Relaxed structures: P-3m1 La2O3(0001) on I-42d CuGaSe2(101)

8 cells of La2O3(0001) on 3 of CuGaSe2(101), with [1-100] along [11-1]; the film is strained by +0.0% and −2.6% in the plane and +1.9% along its normal. The learned potential PET-MAD placed the film on the substrate, for up to three pairs of terminations. DFT then relaxed up to 6 Å on each side of the interface, with the rest of the substrate held and the rest of the film rigid, and the same atoms of each slab alone.

The interface (30 Cu, 30 Ga, 48 La, 72 O and 60 Se atoms), relaxed in r2SCAN+rVV10:
240
Lattice="-2.7971 6.1885 0 -13.9858 -6.1885 0 0 0 56" pbc="T T F"
Se -15.368 -0.883 6.774
Se -9.774 -0.883 6.774
Se -4.179 -0.883 6.774
Se -12.672 -3.274 7.785
Se -9.874 2.914 7.785
Se -4.28 2.914 7.785
Ga -14.379 0.838 7.963
Ga -8.784 0.838 7.963
Ga -3.19 0.838 7.963
Ga -11.201 -1.532 8.559
Ga -5.606 -1.532 8.559
Ga -2.809 4.657 8.559
Se -12.502 0.423 9.338
Se -6.907 0.423 9.338
Se -1.313 0.423 9.338
Cu -13.873 -3.852 9.779
Cu -11.076 2.336 9.779
Cu -5.482 2.336 9.779
Se -15.382 -2.083 10.476
Se -9.787 -2.083 10.476
Se -6.99 4.105 10.476
Cu -14.018 -0.21 11.091
Cu -8.424 -0.21 11.091
Cu -2.829 -0.21 11.091
Se -12.592 -4.522 11.71
Se -9.795 1.666 11.71
Se -4.201 1.666 11.71
Ga -11.189 -2.662 12.351
Ga -8.392 3.527 12.351
Ga -2.797 3.527 12.351
Se -12.609 -0.798 12.975
Se -7.015 -0.798 12.975
Se -4.217 5.39 12.975
Ga -13.986 -5.124 13.598
Ga -11.189 1.065 13.598
Ga -5.594 1.065 13.598
Se -9.79 -3.251 14.242
Se -6.993 2.938 14.242
Se -1.399 2.938 14.242
Cu -13.986 -1.397 14.846
Cu -8.392 -1.397 14.846
Cu -5.594 4.791 14.846
Se -15.363 0.466 15.47
Se -9.768 0.466 15.47
Se -4.174 0.466 15.47
Cu -11.189 -3.859 16.093
Cu -8.392 2.329 16.093
Cu -2.797 2.329 16.093
Se -12.587 -2.006 16.698
Se -6.993 -2.006 16.698
Se -4.196 4.183 16.698
Ga -11.189 -0.133 17.341
Ga -5.594 -0.133 17.341
Ga -2.797 6.055 17.341
Se -12.609 1.73 17.965
Se -7.014 1.73 17.965
Se -1.42 1.73 17.965
Ga -13.986 -2.595 18.589
Ga -8.392 -2.595 18.589
Ga -5.594 3.593 18.589
Se -15.384 -0.722 19.232
Se -9.79 -0.722 19.232
Se -4.196 -0.722 19.232
Cu -13.986 1.131 19.836
Cu -8.392 1.131 19.836
Cu -2.797 1.131 19.836
Se -12.566 -3.194 20.46
Se -9.768 2.994 20.46
Se -4.174 2.994 20.46
Cu -11.189 -1.331 21.084
Cu -5.594 -1.331 21.084
Cu -2.797 4.858 21.084
Se -12.587 0.523 21.688
Se -6.993 0.523 21.688
Se -1.399 0.523 21.688
Ga -13.986 -3.793 22.331
Ga -11.189 2.396 22.331
Ga -5.594 2.396 22.331
Se -15.406 -1.93 22.955
Se -9.812 -1.93 22.955
Se -7.014 4.259 22.955
Ga -13.986 -0.066 23.579
Ga -8.392 -0.066 23.579
Ga -2.797 -0.066 23.579
Se -12.587 -4.382 24.222
Se -9.79 1.806 24.222
Se -4.196 1.806 24.222
Cu -11.189 -2.529 24.826
Cu -8.392 3.66 24.826
Cu -2.797 3.66 24.826
Se -12.566 -0.665 25.45
Se -6.971 -0.665 25.45
Se -4.174 5.523 25.45
Cu -11.19 1.181 26.046
Cu -13.905 -5.064 26.13
Cu -5.552 1.164 26.126
Se -9.747 -3.127 26.608
Se -1.361 2.98 26.627
Se -6.952 3.062 26.641
Ga -14.012 -1.308 27.296
Ga -8.395 -1.238 27.297
Ga -5.581 4.941 27.356
Se -9.799 0.632 27.898
Se -4.286 0.543 28.08
Se -15.382 0.553 28.074
Ga -11.057 -3.782 28.505
Ga -2.75 2.377 28.521
Ga -8.41 2.546 28.491
Se -12.547 -1.955 29.141
Se -3.939 4.431 29.085
Se -6.944 -1.704 29.159
Cu -11.473 0.114 29.418
Cu -5.546 0.183 30.141
Cu -16.365 0 30.236
Se -7.221 1.985 30.421
Cu -8.725 -2.218 30.515
Se -1.659 1.634 30.503
Se -12.655 1.813 30.483
Cu -5.489 3.519 30.483
Cu -13.588 -3.519 30.582
O -15.89 -0.667 32.033
O -5.551 -0.08 32.118
O -9.247 -1.478 32.208
O -12.823 -3.046 32.323
O -5.296 3.878 32.403
La -4.771 -2.056 33.039
La -11.853 -5.063 33.05
La -15.043 -2.665 33.14
La -11.434 -1.278 33.102
La -1.265 -0.459 33.103
La -7.907 0.256 33.062
La -4.476 1.779 33.093
La -8.386 -3.463 33.331
O -8.974 2.316 33.29
O -12.387 0.794 33.436
O -2.257 1.598 33.638
O -10.676 -3.033 34.519
O -7.133 -1.508 34.52
O -6.381 1.865 34.539
O -3.227 4.044 34.532
O -13.643 -5.085 34.614
O -13.816 -1.297 34.642
O -3.696 -0.593 34.621
O -9.975 0.134 34.727
La -12.35 0.598 36.097
La -2.207 1.426 36.141
La -8.824 2.145 36.087
La -12.715 -3.201 36.174
La -9.236 -1.574 36.197
La -15.845 -0.84 36.196
La -5.695 -0.125 36.166
La -5.365 3.791 36.156
O -11.056 2.463 36.597
O -14.953 -2.957 36.832
O -4.389 1.747 36.799
O -7.601 3.977 36.827
O -11.476 -1.355 36.905
O -1.32 -0.561 36.874
O -7.9 0.228 36.909
O -14.5 0.981 36.857
O -12.703 -3.208 38.647
O -9.206 -1.661 38.647
O -15.85 -0.888 38.647
O -5.71 -0.114 38.647
O -12.353 0.66 38.647
O -2.213 1.433 38.647
O -8.857 2.207 38.647
O -5.36 3.754 38.647
La -14.92 -2.921 39.327
La -11.423 -1.374 39.327
La -7.927 0.173 39.327
La -14.57 0.947 39.327
La -4.431 1.72 39.327
La -11.074 2.494 39.327
La -7.577 4.041 39.327
La -4.081 5.588 39.327
O -13.984 -5.003 40.854
O -10.488 -3.455 40.854
O -6.991 -1.908 40.854
O -13.634 -1.135 40.854
O -3.495 -0.361 40.854
O -10.138 0.412 40.854
O -6.642 1.959 40.854
O -3.145 3.506 40.854
La -12.699 -3.216 42.382
La -9.203 -1.669 42.382
La -15.846 -0.896 42.382
La -5.706 -0.122 42.382
La -12.35 0.651 42.382
La -2.21 1.425 42.382
La -8.853 2.198 42.382
La -5.357 3.745 42.382
O -14.917 -2.93 43.062
O -11.421 -1.383 43.062
O -7.924 0.164 43.062
O -14.567 0.938 43.062
O -4.428 1.711 43.062
O -11.071 2.485 43.062
O -7.574 4.032 43.062
O -4.078 5.579 43.062
O -12.699 -3.222 44.829
O -9.203 -1.675 44.829
O -15.846 -0.901 44.829
O -5.706 -0.128 44.829
O -12.35 0.646 44.829
O -2.21 1.419 44.829
O -8.853 2.193 44.829
O -5.357 3.74 44.829
La -14.92 -2.938 45.521
La -11.424 -1.391 45.521
La -7.927 0.156 45.521
La -14.57 0.929 45.521
La -4.431 1.703 45.521
La -11.074 2.476 45.521
La -7.578 4.024 45.521
La -4.081 5.571 45.521
O -13.978 -5.03 47.043
O -10.482 -3.483 47.043
O -6.985 -1.936 47.043
O -13.629 -1.162 47.043
O -3.489 -0.389 47.043
O -10.132 0.385 47.043
O -6.636 1.932 47.043
O -3.139 3.479 47.043
La -12.691 -3.286 48.6
La -9.195 -1.739 48.6
La -15.838 -0.966 48.6
La -5.698 -0.192 48.6
La -12.341 0.582 48.6
La -2.202 1.355 48.6
La -8.845 2.129 48.6
La -5.348 3.676 48.6
O -14.907 -3.005 49.263
O -11.411 -1.458 49.263
O -7.914 0.089 49.263
O -14.558 0.863 49.263
O -4.418 1.636 49.263
O -11.061 2.41 49.263
O -7.565 3.957 49.263
O -4.068 5.504 49.263

The strained slab of P-3m1 La2O3(0001) alone (48 La and 72 O atoms), relaxed in r2SCAN+rVV10:
120
Lattice="-2.7971 6.1885 0 -13.9858 -6.1885 0 0 0 30.24" pbc="T T F"
O -9.216 -1.586 6.75
O -15.86 -0.813 6.742
O -5.72 -0.039 6.747
O -12.363 0.733 6.742
O -2.223 1.508 6.744
O -8.866 2.281 6.742
O -5.37 3.828 6.746
O -12.713 -3.133 6.75
La -11.783 -5.171 7.389
La -8.287 -3.623 7.389
La -14.932 -2.847 7.389
La -4.791 -2.075 7.389
La -11.435 -1.3 7.39
La -1.295 -0.527 7.388
La -7.938 0.247 7.389
La -4.441 1.793 7.39
O -13.989 -4.977 8.928
O -10.49 -3.429 8.93
O -6.993 -1.881 8.928
O -13.642 -1.1 8.925
O -3.498 -0.33 8.927
O -10.145 0.447 8.925
O -6.648 1.99 8.926
O -3.148 3.537 8.926
La -12.703 -3.203 10.445
La -9.207 -1.656 10.445
La -15.85 -0.881 10.445
La -5.71 -0.108 10.445
La -12.354 0.668 10.445
La -2.213 1.439 10.445
La -8.857 2.214 10.445
La -5.361 3.761 10.445
O -14.92 -2.917 11.127
O -11.424 -1.37 11.125
O -7.928 0.177 11.126
O -14.571 0.952 11.129
O -4.431 1.725 11.127
O -11.074 2.499 11.129
O -7.577 4.046 11.128
O -4.082 5.592 11.128
O -12.703 -3.212 12.915
O -9.206 -1.665 12.915
O -15.85 -0.891 12.915
O -5.71 -0.118 12.915
O -12.353 0.656 12.915
O -2.213 1.429 12.915
O -8.857 2.203 12.915
O -5.36 3.75 12.915
La -14.92 -2.925 13.595
La -11.424 -1.378 13.595
La -7.927 0.17 13.595
La -14.57 0.943 13.595
La -4.431 1.717 13.595
La -11.074 2.49 13.595
La -7.577 4.037 13.595
La -4.081 5.585 13.595
O -13.984 -5.006 15.122
O -10.488 -3.459 15.122
O -6.991 -1.912 15.122
O -13.635 -1.138 15.122
O -3.495 -0.365 15.122
O -10.138 0.409 15.122
O -6.642 1.956 15.122
O -3.145 3.503 15.122
La -12.699 -3.22 16.649
La -9.203 -1.673 16.649
La -15.846 -0.899 16.649
La -5.706 -0.126 16.649
La -12.35 0.648 16.649
La -2.21 1.421 16.649
La -8.853 2.195 16.649
La -5.357 3.742 16.649
O -14.917 -2.934 17.33
O -11.421 -1.386 17.33
O -7.924 0.161 17.33
O -14.567 0.934 17.33
O -4.428 1.708 17.33
O -11.071 2.481 17.33
O -7.574 4.028 17.33
O -4.078 5.575 17.33
O -12.699 -3.226 19.096
O -9.203 -1.679 19.096
O -15.846 -0.905 19.096
O -5.706 -0.131 19.096
O -12.35 0.642 19.096
O -2.21 1.416 19.096
O -8.853 2.189 19.096
O -5.357 3.736 19.096
La -14.92 -2.942 19.789
La -11.424 -1.395 19.789
La -7.927 0.152 19.789
La -14.571 0.925 19.789
La -4.431 1.699 19.789
La -11.074 2.473 19.789
La -7.578 4.02 19.789
La -4.081 5.567 19.789
O -13.978 -5.034 21.311
O -10.482 -3.487 21.311
O -6.986 -1.94 21.311
O -13.629 -1.166 21.311
O -3.489 -0.393 21.311
O -10.132 0.381 21.311
O -6.636 1.928 21.311
O -3.139 3.475 21.311
La -12.691 -3.29 22.868
La -9.195 -1.743 22.868
La -15.838 -0.969 22.868
La -5.698 -0.196 22.868
La -12.341 0.578 22.868
La -2.202 1.351 22.868
La -8.845 2.125 22.868
La -5.349 3.672 22.868
O -14.907 -3.009 23.53
O -11.411 -1.462 23.53
O -7.915 0.085 23.53
O -14.558 0.859 23.53
O -4.418 1.632 23.53
O -11.061 2.406 23.53
O -7.565 3.953 23.53
O -4.068 5.5 23.53

The interface (30 Cu, 30 Ga, 48 La, 72 O and 60 Se atoms), relaxed in r2SCAN+rVV10:
240
Lattice="-2.7971 6.1885 0 -13.9858 -6.1885 0 0 0 56" pbc="T T F"
Se -12.968 1.667 6.623
Se -7.374 1.667 6.623
Se -1.78 1.667 6.623
Cu -14.066 -5.806 7.313
Cu -11.269 0.382 7.313
Cu -5.675 0.382 7.313
Cu -14.308 -3.24 7.908
Cu -8.714 -3.24 7.908
Cu -5.917 2.949 7.908
Se -15.28 -0.962 8.206
Se -9.686 -0.962 8.206
Se -4.092 -0.962 8.206
Ga -13.901 1.01 8.714
Ga -8.307 1.01 8.714
Ga -2.712 1.01 8.714
Se -12.566 -3.348 9.459
Se -9.768 2.841 9.459
Se -4.174 2.84 9.459
Ga -11.184 -1.436 10.056
Ga -5.59 -1.436 10.056
Ga -2.793 4.752 10.056
Se -12.591 0.419 10.694
Se -6.996 0.419 10.694
Se -1.402 0.419 10.694
Cu -13.991 -3.923 11.298
Cu -11.194 2.265 11.298
Cu -5.6 2.265 11.298
Se -15.363 -2.063 11.921
Se -9.768 -2.063 11.921
Se -6.971 4.126 11.921
Cu -13.986 -0.2 12.545
Cu -8.392 -0.199 12.545
Cu -2.797 -0.199 12.545
Se -12.587 -4.535 13.15
Se -9.79 1.654 13.15
Se -4.196 1.654 13.15
Ga -11.189 -2.662 13.793
Ga -8.392 3.527 13.793
Ga -2.797 3.527 13.793
Se -12.609 -0.798 14.416
Se -7.015 -0.798 14.416
Se -4.217 5.39 14.416
Ga -13.986 -5.124 15.04
Ga -11.189 1.065 15.04
Ga -5.594 1.065 15.04
Se -9.79 -3.251 15.683
Se -6.993 2.938 15.683
Se -1.399 2.938 15.683
Cu -13.986 -1.397 16.288
Cu -8.392 -1.397 16.288
Cu -5.594 4.791 16.288
Se -15.363 0.466 16.912
Se -9.768 0.466 16.912
Se -4.174 0.466 16.912
Cu -11.189 -3.859 17.535
Cu -8.392 2.329 17.535
Cu -2.797 2.329 17.535
Se -12.587 -2.006 18.14
Se -6.993 -2.006 18.14
Se -4.196 4.183 18.14
Ga -11.189 -0.133 18.783
Ga -5.594 -0.133 18.783
Ga -2.797 6.055 18.783
Se -12.609 1.73 19.407
Se -7.014 1.73 19.407
Se -1.42 1.73 19.407
Ga -13.986 -2.595 20.03
Ga -8.392 -2.595 20.03
Ga -5.594 3.593 20.03
Se -15.384 -0.722 20.673
Se -9.79 -0.722 20.673
Se -4.196 -0.722 20.673
Cu -13.986 1.131 21.278
Cu -8.392 1.131 21.278
Cu -2.797 1.131 21.278
Se -12.566 -3.194 21.902
Se -9.768 2.994 21.902
Se -4.174 2.994 21.902
Cu -11.189 -1.331 22.526
Cu -5.594 -1.331 22.526
Cu -2.797 4.858 22.526
Se -12.587 0.523 23.13
Se -6.993 0.523 23.13
Se -1.399 0.523 23.13
Ga -13.986 -3.793 23.773
Ga -11.189 2.396 23.773
Ga -5.594 2.396 23.773
Se -15.406 -1.93 24.397
Se -9.812 -1.93 24.397
Se -7.014 4.259 24.397
Ga -13.986 -0.066 25.021
Ga -8.392 -0.066 25.021
Ga -2.797 -0.066 25.021
Se -12.57 -4.37 25.663
Se -9.817 1.777 25.693
Se -4.203 1.796 25.664
Cu -11.173 -2.513 26.315
Cu -8.401 3.617 26.259
Cu -2.826 3.659 26.26
Se -6.959 -0.689 26.866
Se -12.58 -0.626 26.896
Se -4.157 5.566 26.872
Cu -13.902 -5.004 27.549
Cu -5.556 1.153 27.553
Cu -11.111 1.156 27.654
Se -15.264 -3.054 28
Se -6.984 2.99 28.101
Se -9.8 -3.183 28.174
Ga -2.862 -1.255 28.641
Ga -8.398 -1.283 28.726
Ga -14.114 -0.982 28.736
Ga -3.099 2.538 29.303
Se -9.743 0.525 29.536
Se -4.261 0.524 29.475
Se -12.749 -5.463 29.59
Ga -11.346 -3.502 30.025
Ga -8.284 2.382 30.078
Se -6.912 -1.89 30.499
Se -12.683 -1.576 30.496
Se -4.274 4.203 30.48
O -10.825 -3.528 31.792
O -7.651 2.148 31.816
O -1.201 1.478 32.216
O -4.566 -0.204 32.572
O -11.132 0.579 32.589
O -14.837 -0.968 32.946
La -10.315 -1.476 33.01
La -6.767 0.159 33.045
La -13.869 -3.031 33.089
La -13.329 0.763 33.127
La -6.464 3.982 33.104
La -3.029 5.721 33.073
La -3.282 1.635 33.181
La -9.944 2.412 33.158
O -8.107 -1.663 33.534
O -4.194 3.775 33.522
O -12.926 -4.855 34.468
O -12.272 -1.466 34.456
O -5.526 -2.225 34.581
O -2.423 -0.102 34.614
O -9.012 0.746 34.57
O -5.755 1.681 34.556
O -9.495 -3.809 34.661
O -1.706 3.133 34.737
La -11.517 -3.381 36.144
La -8.043 -1.812 36.099
La -14.671 -1.118 36.125
La -4.179 3.613 36.086
La -4.539 -0.257 36.156
La -11.168 0.546 36.151
La -1.06 1.329 36.188
La -7.681 2.074 36.166
O -2.872 5.405 36.734
O -10.225 -1.506 36.78
O -6.767 -0.035 36.816
O -13.415 0.717 36.798
O -6.342 3.936 36.825
O -13.71 -3.034 36.905
O -3.324 1.607 36.853
O -9.953 2.385 36.853
O -11.529 -3.364 38.63
O -8.033 -1.817 38.63
O -14.676 -1.044 38.63
O -4.536 -0.27 38.63
O -11.179 0.503 38.63
O -1.04 1.277 38.63
O -7.683 2.05 38.63
O -4.186 3.598 38.63
La -13.746 -3.077 39.309
La -10.25 -1.53 39.309
La -6.753 0.017 39.309
La -13.396 0.791 39.309
La -3.257 1.564 39.309
La -9.9 2.338 39.309
La -6.404 3.885 39.309
La -2.907 5.432 39.309
O -12.81 -5.159 40.836
O -9.314 -3.612 40.836
O -5.817 -2.065 40.836
O -12.461 -1.291 40.836
O -2.321 -0.517 40.836
O -8.964 0.256 40.836
O -5.468 1.803 40.836
O -1.971 3.35 40.836
La -11.525 -3.373 42.364
La -8.029 -1.826 42.364
La -14.672 -1.052 42.364
La -4.532 -0.279 42.364
La -11.176 0.495 42.364
La -1.036 1.269 42.364
La -7.679 2.042 42.364
La -4.183 3.589 42.364
O -13.743 -3.086 43.045
O -10.247 -1.539 43.045
O -6.75 0.008 43.045
O -13.394 0.782 43.045
O -3.254 1.555 43.045
O -9.897 2.329 43.045
O -6.401 3.876 43.045
O -2.904 5.423 43.045
O -11.525 -3.378 44.811
O -8.029 -1.831 44.811
O -14.672 -1.057 44.811
O -4.532 -0.284 44.811
O -11.176 0.49 44.811
O -1.036 1.263 44.811
O -7.679 2.037 44.811
O -4.183 3.584 44.811
La -13.746 -3.095 45.503
La -10.25 -1.548 45.503
La -6.754 -0.001 45.503
La -13.397 0.773 45.503
La -3.257 1.547 45.503
La -9.9 2.32 45.503
La -6.404 3.867 45.503
La -2.907 5.414 45.503
O -12.805 -5.186 47.026
O -9.308 -3.639 47.026
O -5.812 -2.092 47.026
O -12.455 -1.319 47.026
O -2.315 -0.545 47.026
O -8.959 0.228 47.026
O -5.462 1.776 47.026
O -1.966 3.323 47.026
La -11.517 -3.442 48.583
La -8.021 -1.895 48.583
La -14.664 -1.122 48.583
La -4.524 -0.348 48.583
La -11.168 0.425 48.583
La -1.028 1.199 48.583
La -7.671 1.973 48.583
La -4.175 3.52 48.583
O -13.734 -3.161 49.245
O -10.237 -1.614 49.245
O -6.741 -0.067 49.245
O -13.384 0.706 49.245
O -3.244 1.48 49.245
O -9.888 2.253 49.245
O -6.391 3.801 49.245
O -2.895 5.348 49.245
